Relaxed surfaces of Mg3HgS4 (P-43m)

Miller indices refer to the conventional cell with roughly a = 5.8 Å. A slab's termination, or an adsorbate's site, needn't be the most stable one. Unless it was free, the lattice is the bulk crystal's, which may come from another functional.

A (110) slab (3 Hg, 9 Mg and 12 S atoms), relaxed in r2SCAN with the first 8 atoms held:
24
Lattice="5.7237 0 0 0 8.0946 0 0 0 24.5099" pbc="T T F"
Hg 0 0 11.207
S 4.242 2.095 11.207
Mg 0 4.047 11.207
S 4.242 5.999 11.207
Mg 2.862 2.024 13.231
S 1.482 4.047 13.159
Mg 2.862 6.071 13.231
S 1.482 0 13.303
S 4.172 1.931 7.079
S 4.172 6.163 7.079
Mg 5.448 0 7.558
Hg 5.28 4.047 7.589
S 1.522 0 9.132
Mg 2.879 2.035 9.134
Mg 2.879 6.059 9.134
S 1.491 4.047 9.26
S 4.272 1.986 15.238
S 4.272 6.109 15.238
Mg 5.717 0 15.299
Hg 0.132 4.047 15.393
Mg 2.535 2.003 16.904
Mg 2.535 6.091 16.904
S 1.348 0 17.309
S 1.488 4.047 17.517

A (210) slab (8 Hg, 24 Mg and 32 S atoms), relaxed in r2SCAN with the first 24 atoms held:
64
Lattice="11.4475 0 0 0 12.7987 0 0 0 24.5589" pbc="T T F"
S 1.482 1.897 10.428
S 7.205 1.897 10.428
Mg 2.862 3.84 11
Mg 8.586 3.84 11
Hg 0 10.239 11
Hg 5.724 10.239 11
S 1.482 5.782 11.572
S 7.205 5.782 11.572
S 4.242 12.227 11.662
S 9.966 12.227 11.662
Mg 0 1.28 12.279
Mg 5.724 1.28 12.279
Mg 2.862 7.679 12.279
Mg 8.586 7.679 12.279
S 4.242 3.132 12.897
S 9.966 3.132 12.897
S 1.482 9.576 12.987
S 7.205 9.576 12.987
Hg 0 5.119 13.559
Hg 5.724 5.119 13.559
Mg 2.862 11.519 13.559
Mg 8.586 11.519 13.559
S 1.482 0.663 14.131
S 7.205 0.663 14.131
S 10.101 0.622 7.638
S 3.54 0.779 7.625
Mg 3.916 6.423 7.698
S 1.661 7.22 7.709
S 6.275 7.21 7.666
Mg 0.999 0.767 8.225
Hg 9.993 2.867 8.231
Mg 7.855 8.741 8.693
Mg 2.518 9.103 8.823
Hg 5.225 2.026 8.851
S 7.077 10.97 8.964
S 1.354 11.145 9.004
S 4.269 4.505 9.137
S 9.672 4.978 9.091
Mg 0.145 6.481 9.557
Mg 8.632 12.677 9.628
Mg 5.741 6.316 9.818
Mg 2.985 12.756 9.826
S 9.874 8.266 10.188
S 4.186 8.272 10.382
S 9.909 7.086 14.177
S 4.15 7.092 14.371
Mg 8.709 2.602 14.733
Mg 0.017 9.042 14.741
Mg 2.908 2.681 14.931
Mg 5.869 8.878 15.002
S 9.993 10.853 15.422
S 3.948 10.38 15.468
S 7.078 4.213 15.554
S 1.353 4.389 15.595
Hg 10.948 0.533 15.708
Mg 8.242 6.255 15.736
Mg 2.131 6.617 15.866
Mg 6.723 1.793 16.334
Hg 4.27 12.492 16.328
S 7.385 8.139 16.85
S 9.264 1.781 16.934
S 4.378 1.938 16.921
S 0.552 8.148 16.893
Mg 9.639 8.935 16.861

A (310) slab (6 Hg, 18 Mg and 24 S atoms), relaxed in r2SCAN with the first 24 atoms held:
48
Lattice="5.7237 0 0 0 18.1001 0 0 0 27.895" pbc="T T F"
S 1.482 15.417 11.621
Hg 0 1.81 11.685
S 1.482 6.303 11.749
Mg 0 10.86 11.685
S 4.242 3.684 12.622
Mg 2.862 8.145 12.59
S 4.242 12.606 12.558
Mg 2.862 17.195 12.59
S 1.482 9.987 13.431
Mg 0 5.43 13.495
Hg 0 14.48 13.495
S 1.482 0.873 13.559
Mg 2.862 2.715 14.4
S 4.242 7.176 14.368
Mg 2.862 11.765 14.4
S 4.242 16.354 14.432
S 1.482 4.557 15.241
Mg 0 0 15.305
Hg 0 9.05 15.305
S 1.482 13.543 15.369
S 4.242 1.746 16.178
Mg 2.862 6.335 16.21
S 4.242 10.924 16.242
Mg 2.862 15.385 16.21
S 1.119 17.33 8.131
S 4.304 14.372 9.091
Mg 2.818 16.106 9.085
Mg 2.214 0.962 9.288
S 1.177 2.978 9.729
S 1.274 11.836 9.85
Mg 2.829 10.181 9.852
Mg 5.63 16.189 9.901
S 4.028 18.008 10.588
Mg 2.828 13.461 10.769
S 4.431 8.945 10.869
Mg 2.54 4.381 11.089
Hg 5.295 3.846 16.743
S 1.64 17.368 17.037
Mg 5.694 12.706 17.113
S 1.466 8.146 17.245
Hg 0.004 15.935 17.828
Mg 2.799 10.058 18.028
S 4.067 5.453 18.138
S 4.085 14.308 18.081
Mg 5.314 7.373 18.536
S 1.574 12.014 18.896
Hg 5.666 10.557 19.654
S 4.027 8.927 19.896

A (331) slab (8 Hg, 24 Mg and 32 S atoms), relaxed in r2SCAN with the first 27 atoms held:
64
Lattice="8.0946 0 0 4.0473 17.6418 0 0 0 23.8982" pbc="T T F"
S 2.095 2.272 9.833
S 5.999 2.272 9.833
S 4.047 11.175 9.926
Mg 4.047 3.714 10.173
Hg 8.095 3.714 10.173
Mg 6.071 12.535 10.173
Mg 10.118 12.535 10.173
S 2.095 7.843 11.146
S 5.999 7.843 11.146
S 8.095 16.779 11.099
S 4.047 16.746 11.239
Mg 2.024 0.464 11.486
Mg 6.071 0.464 11.486
Mg 4.047 9.285 11.486
Hg 8.095 9.285 11.486
S 4.047 4.708 12.412
S 5.999 13.414 12.459
S 10.19 13.414 12.459
S 8.095 4.675 12.552
Mg 2.024 6.035 12.799
Mg 6.071 6.035 12.799
Mg 4.047 14.856 12.799
Hg 8.095 14.856 12.799
S 4.047 10.279 13.726
S 1.952 1.343 13.772
S 6.143 1.343 13.772
S 8.095 10.247 13.865
S 8.095 0.023 7.008
S 6.231 8.72 7.194
S 9.959 8.72 7.194
S 8.095 17.553 7.222
Hg 4.047 9.484 7.743
Mg 2.014 0.889 7.837
Mg 6.081 0.889 7.837
Mg 8.095 9.933 7.928
Hg 4.047 15.481 8.292
S 8.095 5.522 8.495
S 6.163 14.225 8.522
S 10.026 14.225 8.522
S 4.047 5.573 8.701
Mg 2.003 6.799 8.727
Mg 6.092 6.799 8.727
Mg 8.095 15.615 8.652
S 8.095 11.239 9.941
Mg 8.095 2.767 14.078
Mg 6.099 11.613 14.085
Mg 10.09 11.613 14.085
Hg 4.047 2.852 14.154
Mg 8.095 8.147 14.886
Hg 4.047 8.182 14.902
Mg 6.023 16.948 14.919
Mg 10.166 16.948 14.919
S 1.972 6.83 15.23
S 6.123 6.83 15.23
S 4.047 15.652 15.21
S 8.095 15.941 15.537
Mg 8.095 13.687 16.243
Mg 2.027 4.622 16.272
Mg 6.068 4.622 16.272
Hg 4.047 13.217 16.34
S 8.095 3.471 16.438
S 6.233 12.257 16.462
S 9.956 12.257 16.462
S 4.047 3.518 16.684

A (110) slab (6 Hg, 18 Mg and 24 S atoms), relaxed in r2SCAN:
48
Lattice="8.0946 0 0 0 11.4475 0 0 0 26.6052" pbc="T T F"
S 0 9.933 6.953
S 4.047 9.991 7.193
Mg 2.001 8.998 7.698
Mg 6.094 8.998 7.698
Hg 0 0.342 8.724
Mg 4.047 0.119 9.052
S 2.119 1.556 9.126
S 5.976 1.556 9.126
S 2.07 7.098 9.261
S 6.024 7.098 9.261
Mg 4.047 5.833 9.749
Hg 0 5.845 9.904
S 0 9.902 11.149
S 4.047 9.886 11.055
Mg 2.034 2.65 11.22
Mg 6.061 2.65 11.22
S 4.047 4.09 11.328
Mg 1.996 8.577 11.344
Mg 6.098 8.577 11.344
S 0 4.056 11.532
Mg 0 11.311 13.1
Hg 4.047 11.314 13.125
S 1.954 1.352 13.323
S 6.14 1.352 13.323
S 1.954 7.076 13.283
S 6.14 7.076 13.283
Mg 0 5.587 13.505
Hg 4.047 5.59 13.48
S 0 9.779 15.073
Mg 1.996 2.853 15.261
Mg 6.098 2.853 15.261
S 4.047 9.814 15.278
Mg 2.034 8.373 15.385
Mg 6.061 8.373 15.385
S 0 4.179 15.456
S 4.047 4.162 15.55
Hg 0 0.121 16.702
Mg 4.047 0.11 16.856
S 2.07 1.374 17.344
S 6.024 1.374 17.344
S 2.119 7.28 17.479
S 5.976 7.28 17.479
Mg 4.047 5.842 17.553
Hg 0 6.066 17.882
Mg 2.001 3.274 18.907
Mg 6.094 3.274 18.907
S 4.047 4.267 19.412
S 0 4.209 19.653
